Relaxed structures: Pnma LaInO3(100) on P-4m2 AlInP2(112) [zincblende (110)]

1 cell of LaInO3(100) on 1 of AlInP2(112), with [001] along [1-10]; the film is strained by −1.2% and −2.5% in the plane and +1.9% along its normal. The learned potential PET-MAD placed the film on the substrate, for up to three pairs of terminations. DFT then relaxed up to 6 Å on each side of the interface, with the rest of the substrate held and the rest of the film rigid, and the same atoms of each slab alone.

The interface (9 Al, 23 In, 14 La, 42 O and 18 P atoms), relaxed in r2SCAN+rVV10:
106
Lattice="5.6563 0 0 0 8.0216 0 0 0 51.2" pbc="T T F"
P 4.181 5.844 6.556
P 3.98 2.04 6.718
In 5.264 7.989 7.235
Al 5.234 3.911 7.281
In 2.826 5.938 8.731
Al 2.815 1.945 8.779
P 1.394 3.85 8.757
P 1.422 0.022 8.949
P 4.225 1.855 10.732
In 5.631 3.963 10.874
P 4.2 6.053 10.902
Al 5.641 7.956 10.865
In 2.828 1.949 12.846
Al 2.828 5.96 12.846
P 1.414 7.875 12.756
P 1.414 4.045 12.936
P 4.242 5.881 14.762
P 4.242 2.051 14.941
Al 0 3.966 14.851
In 0 7.977 14.851
P 1.414 3.887 16.767
P 1.414 0.057 16.947
Al 2.828 1.972 16.857
In 2.828 5.983 16.857
P 4.215 1.877 18.796
Al -0.001 8.003 18.848
In 5.645 3.958 18.854
P 4.259 6.075 18.942
P 1.448 7.911 20.74
Al 2.832 5.968 20.847
P 1.41 4.074 20.942
In 2.872 1.997 20.957
In 5.509 7.835 22.654
Al 5.607 4.171 22.803
P 3.943 5.864 22.903
P 4.324 2.091 23.062
O 0.827 4.322 24.37
O 0.957 7.893 24.551
La 1.951 2.105 25.142
In 4.829 4.187 25.723
In 4.864 0.133 25.751
La 1.987 6.129 25.834
O 4.285 6.18 25.931
O 5.443 2.165 26.037
O 2.948 3.716 26.593
O 2.991 0.612 26.653
O 0.248 4.538 27.525
O 0.225 7.831 27.585
O 2.601 6.161 28.295
La 4.83 2.148 28.363
In 2.038 0.141 28.612
In 2.031 4.164 28.607
O 1.45 2.158 28.92
La 4.917 6.166 28.947
O 3.759 0.596 29.811
O 3.767 3.722 29.794
O 0.944 4.617 30.463
O 0.941 7.711 30.461
La 2.115 2.154 31.288
O 4.201 6.165 31.358
In 4.852 0.148 31.648
In 4.852 4.16 31.646
O 5.503 2.154 31.934
La 1.933 6.165 32.004
O 3.108 0.61 32.832
O 3.104 3.699 32.832
O 0.277 4.617 33.491
O 0.28 7.711 33.488
La 4.762 2.155 34.316
O 2.676 6.165 34.386
In 2.025 0.148 34.674
In 2.025 4.16 34.673
O 1.373 2.155 34.961
La 4.944 6.165 35.031
O 3.77 0.609 35.858
O 3.771 3.699 35.86
O 0.944 4.617 36.518
O 0.941 7.711 36.515
La 2.115 2.154 37.343
O 4.201 6.165 37.413
In 4.852 0.148 37.702
In 4.852 4.16 37.7
O 5.503 2.154 37.988
La 1.933 6.165 38.058
O 3.108 0.61 38.886
O 3.104 3.699 38.887
O 0.277 4.617 39.545
O 0.28 7.711 39.542
La 4.766 2.154 40.327
O 2.644 6.165 40.517
In 2.009 0.164 40.746
In 2.009 4.145 40.746
O 1.373 2.154 41.068
La 4.978 6.165 41.129
O 3.821 0.56 41.809
O 3.82 3.744 41.811
O 0.905 4.63 42.599
O 0.904 7.703 42.598
La 2.095 2.155 43.522
O 4.46 6.163 43.635
In 4.775 0.259 43.683
In 4.774 4.049 43.684
O 5.518 2.154 44.122
La 2.133 6.166 44.063
O 2.929 0.295 44.655
O 2.927 4.014 44.656

The strained slab of Pnma LaInO3(100) alone (14 In, 14 La and 42 O atoms), relaxed in r2SCAN+rVV10:
70
Lattice="5.6563 0 0 0 8.0216 0 0 0 33.6" pbc="T T F"
O 1.14 0.007 6.838
O 1.14 4.301 6.839
O 4.207 6.165 7.342
La 1.943 2.154 7.433
In 4.938 0.041 7.789
O 5.22 2.154 7.794
In 4.938 4.267 7.79
La 1.973 6.165 7.959
O 3.162 0.608 8.89
O 3.162 3.699 8.89
O 0.238 4.571 9.658
O 0.238 7.758 9.657
La 4.731 2.153 10.362
O 2.687 6.165 10.407
In 2.046 0.132 10.731
In 2.046 4.175 10.731
O 1.406 2.154 10.925
La 4.947 6.165 11.141
O 3.759 0.622 11.947
O 3.76 3.685 11.947
O 0.956 4.616 12.585
O 0.952 7.711 12.582
La 2.126 2.154 13.41
O 4.212 6.165 13.48
In 4.863 0.148 13.769
In 4.863 4.16 13.768
O 5.515 2.154 14.056
La 1.944 6.165 14.126
O 3.119 0.609 14.953
O 3.116 3.699 14.954
O 0.288 4.617 15.613
O 0.291 7.71 15.609
La 4.773 2.154 16.438
O 2.687 6.165 16.507
In 2.036 0.148 16.796
In 2.036 4.16 16.795
O 1.385 2.154 17.083
La 4.955 6.165 17.153
O 3.781 0.608 17.98
O 3.782 3.699 17.982
O 0.956 4.616 18.639
O 0.952 7.711 18.637
La 2.126 2.154 19.464
O 4.212 6.165 19.534
In 4.863 0.148 19.823
In 4.863 4.16 19.822
O 5.515 2.154 20.11
La 1.944 6.165 20.18
O 3.119 0.609 21.008
O 3.116 3.699 21.008
O 0.288 4.617 21.667
O 0.291 7.71 21.663
La 4.778 2.154 22.449
O 2.655 6.164 22.639
In 2.02 0.164 22.868
In 2.02 4.144 22.868
O 1.384 2.153 23.19
La 4.989 6.165 23.25
O 3.833 0.559 23.931
O 3.831 3.744 23.933
O 0.917 4.629 24.721
O 0.915 7.703 24.72
La 2.106 2.155 25.643
In 4.787 0.259 25.805
In 4.785 4.049 25.805
O 4.472 6.163 25.757
O 5.529 2.154 26.243
La 2.144 6.166 26.185
O 2.94 0.295 26.777
O 2.938 4.013 26.778
